Relaxed point defects in CsAuSnS3 (P4/mcc)

Each is one defect in a periodic cell, named by the atoms that it adds and removes. Nearby atoms may have rearranged, and its site needn't be the most stable one. Unless it was free, the lattice is the bulk crystal's, which may come from another functional.

Sn in place of one Au atom (Au15Cs16S48Sn17, charge +1), relaxed in r2SCAN+rVV10:
96
Lattice="8.6436 8.6436 0 -8.6436 8.6436 0 0 0 18.9299" pbc="T T T"
S -1.177 11.667 0.048
S -3.145 7.389 0.141
Cs -0.059 17.177 0.819
Sn 0.345 3.985 1.494
Sn 4.27 8.662 1.6
Cs -4.153 13.032 1.572
Sn -4.497 8.793 1.661
Sn 0.171 12.94 1.671
Cs -3.909 4.528 2.289
S 1.581 2.431 2.746
S 2.662 7.254 2.722
S -5.922 7.314 2.912
S 1.676 11.584 2.945
S -1.297 14.408 2.887
S 5.753 9.914 3
S -3.081 10.202 2.986
S -0.352 5.548 3.228
Cs -0.125 8.908 4.445
Sn 2.045 4.692 4.566
Au 3.972 7.017 4.639
Au -4.481 7.318 4.727
Au 4.219 10.034 4.735
Au -1.454 12.971 4.694
Au -0.964 3.983 4.817
Au -4.57 10.376 4.759
Au 1.62 13.021 4.758
Cs -0.091 17.138 4.953
S 5.492 7.109 6.395
S -2.975 7.441 6.48
S 2.724 10 6.509
S -1.421 11.553 6.524
S -5.986 10.223 6.587
S 1.457 14.463 6.56
S -1.275 2.661 6.658
S 1.266 5.905 6.776
Cs -4.252 4.312 7.442
Cs 4.325 4.325 7.84
Sn 4.179 8.572 7.781
Sn -4.471 8.787 7.791
Sn 0.016 13.007 7.787
Sn -0.006 4.249 7.936
Cs -0.135 8.667 8.613
S -5.615 7.38 9.442
S 5.486 9.925 9.359
S -1.411 5.477 9.512
S -3.219 10.051 9.495
S 1.317 11.766 9.47
S -1.32 14.219 9.458
S 1.332 3.135 9.639
S 3.014 7.336 9.561
Cs 8.593 8.684 10.483
Sn -4.367 8.646 11.163
Sn 4.292 8.711 11.154
Sn -0.019 12.975 11.152
Sn -0.087 4.35 11.267
Cs 4.268 13.012 11.283
Cs 4.264 4.367 11.597
S -2.815 7.237 12.308
S 5.815 7.339 12.404
S 2.867 10.153 12.415
S -1.44 11.506 12.382
S 1.369 14.461 12.423
S -1.503 2.826 12.46
S 1.31 5.857 12.474
S -5.825 9.994 12.507
Cs -0.014 8.717 13.953
Au -4.227 7.024 14.133
Au -1.66 4.323 14.226
Au 1.417 4.297 14.18
Au 4.316 7.237 14.168
Au -4.275 10.053 14.233
Au 4.346 10.284 14.194
Au -1.504 12.931 14.208
Au 1.532 12.955 14.183
Cs -0.021 17.152 14.465
S 1.322 2.731 15.882
S -5.687 7.096 15.929
S 2.801 7.319 15.92
S 1.457 11.446 15.945
S -1.456 5.803 16.003
S -2.758 9.932 15.989
S 5.808 10.124 15.986
S -1.402 14.356 16.032
Cs -4.369 12.911 16.728
Sn -0.048 4.231 17.124
Sn -4.299 8.56 17.214
Sn 4.284 8.724 17.173
Sn 0.061 12.906 17.237
Cs 4.323 12.948 17.225
Cs 0.013 8.526 17.982
S -5.613 9.967 18.747
S 1.444 5.363 18.75
S 5.469 7.348 18.839
S -1.345 3.094 18.925
S 3.077 10.029 18.902
S 1.412 14.161 18.872

Sn in place of one Au atom (Au15Cs16S48Sn17, charge +2, atomic moments summing to 0.7 μB), relaxed in r2SCAN+rVV10:
96
Lattice="8.6436 8.6436 0 -8.6436 8.6436 0 0 0 18.9299" pbc="T T T"
S -1.26 3.158 0.079
S -1.119 11.684 0.061
S -3.121 7.462 0.178
Cs -0.022 17.206 0.812
Sn 0.407 4.169 1.491
Sn 4.276 8.752 1.511
Cs -4.058 13.122 1.487
Sn -4.448 8.855 1.715
Sn 0.227 12.954 1.683
Cs -3.945 4.579 2.285
S 2.607 7.359 2.579
S 1.762 2.786 2.92
S -5.928 7.401 2.93
S -1.247 14.422 2.895
S 5.729 9.916 3.011
S -3.087 10.312 3.041
S 1.725 11.595 2.959
S -0.348 5.663 3.293
Cs -0.172 9.003 4.432
Sn 1.967 4.91 4.5
Au 3.837 7.03 4.538
Au -4.481 7.326 4.738
Au 4.164 9.946 4.721
Au -1.429 12.982 4.695
Au -1.057 4.039 4.778
Au -4.561 10.381 4.831
Au 1.649 13.021 4.777
Cs -0.095 17.07 4.989
S 5.356 7.012 6.31
S -1.369 2.619 6.546
S -2.981 7.387 6.494
S 2.662 9.917 6.488
S -1.424 11.552 6.517
S -5.995 10.161 6.63
S 1.463 14.443 6.588
S 1.308 5.707 6.783
Cs 4.347 12.901 7.444
Sn 4.121 8.495 7.763
Sn -4.483 8.712 7.827
Sn 0.029 12.969 7.799
Sn -0.045 4.055 7.934
Cs -4.291 12.878 7.894
Cs -0.167 8.617 8.649
S 5.471 9.838 9.303
S -1.388 5.384 9.472
S -5.628 7.3 9.465
S 2.986 7.257 9.547
S -3.226 9.965 9.536
S 1.32 11.705 9.465
S -1.315 14.162 9.473
S 1.321 3.002 9.631
Cs 8.569 8.591 10.491
Sn 4.262 8.665 11.127
Sn -4.401 8.572 11.197
Sn 0.012 12.929 11.163
Cs 4.282 12.962 11.248
Sn -0.069 4.274 11.258
Cs 4.294 4.301 11.632
S -2.876 7.165 12.38
S 5.781 7.308 12.392
S 2.835 10.122 12.362
S -1.409 11.485 12.417
S 1.408 14.43 12.409
S -1.512 2.795 12.468
S 1.327 5.783 12.454
S -5.857 9.953 12.511
Cs -0.034 8.672 13.941
Au 4.316 10.314 14.133
Au 1.43 4.25 14.185
Au -1.647 4.311 14.222
Au -4.289 7.013 14.212
Au 4.284 7.246 14.153
Au -4.315 10.041 14.242
Au -1.444 12.924 14.229
Au 1.596 12.946 14.18
Cs -0.035 17.158 14.444
S 1.346 2.718 15.921
S 2.777 7.357 15.906
S 5.788 10.194 15.922
S -1.437 5.798 15.994
S -5.736 7.151 16.017
S -2.8 9.962 16
S 1.516 11.453 15.952
S -1.338 14.357 16.046
Cs 4.299 4.321 16.654
Sn -0.003 4.258 17.117
Sn 4.258 8.807 17.104
Cs -4.287 4.37 17.229
Sn 0.132 12.918 17.25
Sn -4.328 8.621 17.264
Cs 0.011 8.584 17.951
S 1.494 5.465 18.711
S 5.495 7.454 18.769
S -5.589 10.06 18.832
S 3.072 10.125 18.849
S 1.459 14.192 18.896
